Relaxed surfaces of Zr5PdSb3 (P63/mcm)

Miller indices refer to the conventional cell with roughly a = 8.7 Å, c = 5.8 Å. A slab's termination, or an adsorbate's site, needn't be the most stable one. Unless it was free, the lattice is the bulk crystal's, which may come from another functional.

A (10-10) slab (4 Pd, 12 Sb and 20 Zr atoms), relaxed in r2SCAN:
36
Lattice="5.8222 0 0 0 8.6977 0 0 0 28.3086" pbc="T T F"
Sb 1.456 2.55 7.406
Sb 4.367 6.148 7.406
Zr 0 0 8.06
Zr 2.911 0 8.06
Zr 4.367 3.147 8.286
Zr 1.456 5.551 8.286
Pd 0 4.349 10.227
Pd 2.911 4.349 10.227
Sb 4.367 1.057 10.438
Zr 1.456 1.983 10.441
Zr 4.367 6.715 10.441
Sb 1.456 7.641 10.438
Zr 4.367 3.242 12.414
Zr 1.456 5.456 12.414
Zr 0 0 12.916
Zr 2.911 0 12.916
Sb 1.456 2.657 13.31
Sb 4.367 6.041 13.31
Sb 4.367 1.692 14.998
Sb 1.456 7.005 14.998
Zr 0 4.349 15.393
Zr 2.911 4.349 15.393
Zr 1.456 1.107 15.895
Zr 4.367 7.591 15.895
Zr 4.367 2.366 17.868
Sb 1.456 3.292 17.871
Sb 4.367 5.406 17.871
Zr 1.456 6.332 17.868
Pd 0 0 18.082
Pd 2.911 0 18.082
Zr 1.456 1.202 20.022
Zr 4.367 7.496 20.022
Zr 0 4.349 20.249
Zr 2.911 4.349 20.249
Sb 4.367 1.799 20.902
Sb 1.456 6.899 20.902

A (0001) slab (8 Pd, 24 Sb and 40 Zr atoms), relaxed in r2SCAN:
72
Lattice="8.6977 0 0 0 15.0649 0 0 0 26.6444" pbc="T T F"
Zr 4.343 2.522 7.714
Zr 0.005 10.034 7.71
Pd 4.345 7.531 7.765
Sb 1.63 2.916 8.746
Sb 6.009 10.502 8.75
Sb 1.704 12.192 8.741
Sb 5.326 15.022 8.734
Sb 6.095 4.612 8.757
Sb 0.98 7.484 8.765
Zr 3.249 5.435 9.124
Zr 6.698 7.609 9.135
Zr 3.106 9.546 9.124
Zr 2.33 0.06 9.177
Zr 7.481 1.973 9.188
Zr 7.577 13.039 9.187
Zr 0.003 5.013 10.264
Zr 4.345 12.562 10.262
Zr 4.35 2.498 10.43
Zr 8.697 10.056 10.431
Pd 0.011 0.001 10.478
Pd 4.336 7.531 10.46
Zr 6.314 0.003 11.838
Zr 5.539 5.465 11.844
Zr 5.546 9.591 11.845
Zr 1.201 2.062 11.85
Sb 7.05 2.916 11.906
Sb 2.65 4.651 11.89
Zr 1.965 7.545 11.859
Sb 7.697 7.503 11.898
Sb 2.704 10.45 11.889
Sb 6.991 12.179 11.904
Zr 1.18 12.995 11.851
Sb 3.351 15.029 11.897
Zr 4.346 2.508 13.312
Zr 0.003 5.025 13.332
Pd 4.35 7.53 13.292
Zr 0.003 10.046 13.309
Zr 4.346 12.551 13.335
Pd -0.001 0.003 13.353
Sb 5.35 0.029 14.747
Sb 5.996 4.617 14.739
Sb 0.998 7.569 14.748
Sb 6.056 10.419 14.741
Zr 7.507 2.067 14.8
Sb 1.699 2.882 14.754
Zr 3.148 5.47 14.794
Zr 6.733 7.53 14.807
Zr 3.169 9.602 14.794
Sb 1.645 12.147 14.755
Zr 7.501 13.006 14.8
Zr 2.384 15.052 14.786
Pd 0.013 0.001 16.185
Zr -0.001 5.034 16.214
Pd 4.338 7.532 16.166
Zr 4.35 12.542 16.214
Zr 4.346 2.519 16.381
Zr 0.004 10.035 16.382
Zr 1.1 2.098 17.521
Zr 5.566 5.56 17.457
Zr 2.019 7.473 17.468
Zr 5.47 9.558 17.457
Zr 1.243 13.051 17.52
Zr 6.349 14.988 17.509
Sb 3.369 0.049 17.88
Sb 6.951 2.92 17.888
Sb 2.719 4.617 17.899
Sb 7.721 7.575 17.911
Sb 2.645 10.405 17.903
Sb 7.037 12.096 17.894
Pd 0.004 0.001 18.879
Zr 0.006 5.011 18.931
Zr 4.344 12.564 18.935

A (11-20) slab (6 Pd, 18 Sb and 30 Zr atoms), relaxed in r2SCAN:
54
Lattice="5.8222 0 0 0 15.0649 0 0 0 27.6769" pbc="T T F"
Zr 1.456 0 7.858
Sb 4.367 4.67 7.915
Sb 4.367 10.395 7.915
Sb 4.367 0 8.173
Zr 1.456 5.286 8.522
Zr 1.456 9.779 8.522
Pd 2.938 7.532 9.076
Pd 5.795 7.532 9.076
Zr 0.029 2.472 9.539
Zr 2.882 2.472 9.539
Zr 0.029 12.593 9.539
Zr 2.882 12.593 9.539
Sb 1.456 0 10.659
Zr 4.367 5.578 10.743
Zr 4.367 9.487 10.743
Sb 1.456 4.603 11.23
Sb 1.456 10.462 11.23
Zr 4.367 0 11.39
Zr 1.456 7.532 11.558
Sb 4.367 2.91 12.142
Sb 4.367 12.155 12.142
Zr 1.456 2.063 12.738
Zr 1.456 13.002 12.738
Sb 4.367 7.532 12.928
Pd 0 0 13.838
Pd 2.911 0 13.838
Zr 0 5.033 13.838
Zr 2.911 5.033 13.838
Zr 0 10.032 13.838
Zr 2.911 10.032 13.838
Sb 1.456 7.532 14.748
Zr 4.367 2.063 14.939
Zr 4.367 13.002 14.939
Sb 1.456 2.91 15.535
Sb 1.456 12.155 15.535
Zr 4.367 7.532 16.119
Zr 1.456 0 16.287
Sb 4.367 4.603 16.447
Sb 4.367 10.462 16.447
Zr 1.456 5.578 16.934
Zr 1.456 9.487 16.934
Sb 4.367 0 17.017
Zr 2.94 2.472 18.138
Zr 5.793 2.472 18.138
Zr 2.94 12.593 18.138
Zr 5.793 12.593 18.138
Pd 0.027 7.532 18.601
Pd 2.884 7.532 18.601
Zr 4.367 5.286 19.155
Zr 4.367 9.779 19.155
Sb 1.456 0 19.504
Zr 4.367 0 19.819
Sb 1.456 4.67 19.762
Sb 1.456 10.395 19.762

A (11-22) slab (10 Pd, 30 Sb and 50 Zr atoms), relaxed in r2SCAN with the first 24 atoms held:
90
Lattice="10.4665 0 0 0 15.0649 0 0 0 25.9676" pbc="T T F"
Zr 1.415 5.489 11.118
Zr 1.415 9.576 11.118
Sb 6.51 7.532 11.21
Sb 10.058 0 12.338
Zr 4.688 2.043 12.43
Zr 4.688 13.022 12.43
Sb 9.515 4.644 12.702
Sb 9.515 10.421 12.702
Zr 4.014 7.532 12.881
Pd 6.477 0 12.984
Zr 1.244 2.511 12.984
Zr 6.477 5.022 12.984
Pd 1.244 7.532 12.984
Zr 6.477 10.043 12.984
Zr 1.244 12.554 12.984
Zr 8.941 7.532 13.087
Sb 3.44 4.644 13.266
Sb 3.44 10.421 13.266
Zr 8.267 2.043 13.537
Zr 8.267 13.022 13.537
Sb 2.896 0 13.629
Zr 1.074 5.489 14.85
Sb 6.445 7.532 14.757
Zr 1.074 9.576 14.85
Sb 6.528 0 7.531
Sb 6.121 4.717 7.729
Sb 6.121 10.348 7.729
Zr 1.599 1.899 7.919
Zr 1.599 13.165 7.919
Pd 3.586 0 7.965
Pd 8.44 7.532 8.014
Zr 8.227 2.461 8.186
Sb 0.13 4.547 8.186
Zr 3.133 4.904 8.239
Zr 3.133 10.161 8.239
Sb 0.13 10.518 8.186
Zr 8.227 12.604 8.186
Zr 0.714 7.532 8.394
Zr 5.771 7.532 8.42
Sb 9.996 0 8.614
Zr 4.954 2.204 8.864
Zr 4.954 12.861 8.864
Sb 3.212 7.532 9.82
Zr 8.308 5.486 9.858
Zr 8.308 9.579 9.858
Sb 2.641 2.921 10.425
Sb 2.641 12.144 10.425
Zr 2.07 0 10.532
Pd 4.898 0 10.52
Zr 7.633 0 10.48
Zr 10.051 2.482 10.513
Zr 10.051 12.583 10.513
Zr 4.837 5.049 10.565
Pd 10.011 7.532 10.622
Zr 4.837 10.016 10.565
Sb 7.057 2.918 10.866
Sb 7.057 12.147 10.866
Sb 5.898 2.918 15.102
Sb 5.898 12.147 15.102
Pd 2.944 7.532 15.346
Zr 0.418 0 15.435
Pd 8.057 0 15.448
Zr 8.118 5.049 15.402
Zr 8.118 10.016 15.402
Zr 5.322 0 15.488
Zr 2.904 2.482 15.455
Sb 10.314 2.921 15.543
Sb 10.314 12.144 15.543
Zr 2.904 12.583 15.455
Zr 4.647 5.486 16.11
Sb 9.743 7.532 16.147
Zr 4.647 9.579 16.11
Zr 8.001 2.204 17.103
Zr 8.001 12.861 17.103
Sb 2.959 0 17.353
Zr 7.184 7.532 17.548
Zr 1.774 7.532 17.573
Zr 9.822 4.904 17.729
Zr 9.822 10.161 17.729
Zr 4.727 2.461 17.781
Sb 2.358 4.547 17.782
Sb 2.358 10.518 17.782
Zr 4.727 12.604 17.781
Pd 9.369 0 18.002
Zr 0.889 1.899 18.048
Pd 4.515 7.532 17.954
Zr 0.889 13.165 18.048
Sb 6.834 4.717 18.238
Sb 6.834 10.348 18.238
Sb 6.427 0 18.437

A (10-10) slab (2 Pd, 6 Sb and 10 Zr atoms), relaxed in RPBE:
18
Lattice="5.8792 0 0 0 8.7739 0 0 0 20.8216" pbc="T T F"
Sb 1.47 2.569 7.364
Sb 4.409 6.205 7.364
Zr 0 0 8.03
Zr 2.94 0 8.03
Zr 4.409 3.249 8.321
Zr 1.47 5.525 8.321
Sb 4.409 1.105 10.411
Zr 1.47 1.984 10.411
Pd 0 4.387 10.411
Pd 2.94 4.387 10.411
Zr 4.409 6.79 10.411
Sb 1.47 7.669 10.411
Zr 4.409 3.249 12.501
Zr 1.47 5.525 12.501
Zr 0 0 12.792
Zr 2.94 0 12.792
Sb 1.47 2.569 13.457
Sb 4.409 6.205 13.457

A (10-10) slab with CO added as an adsorbate (1 C, 1 O, 2 Pd, 6 Sb and 10 Zr atoms), relaxed in RPBE with the first 12 atoms held:
20
Lattice="5.8792 0 0 0 8.7739 0 0 0 20.8216" pbc="T T F"
Sb 1.47 2.569 6.114
Sb 4.409 6.205 6.114
Zr 0 0 6.78
Zr 2.94 0 6.78
Zr 4.409 3.249 7.071
Zr 1.47 5.525 7.071
Sb 4.409 1.105 9.161
Zr 1.47 1.984 9.161
Pd 0 4.387 9.161
Pd 2.94 4.387 9.161
Zr 4.409 6.79 9.161
Sb 1.47 7.669 9.161
Zr 4.409 3.238 11.268
Zr 1.47 5.61 11.358
Zr 0.039 8.739 11.644
Zr 2.901 8.739 11.645
Sb 1.469 2.637 12.145
Sb 4.409 6.154 12.167
C 1.469 7.133 12.766
O 1.469 8.236 13.433
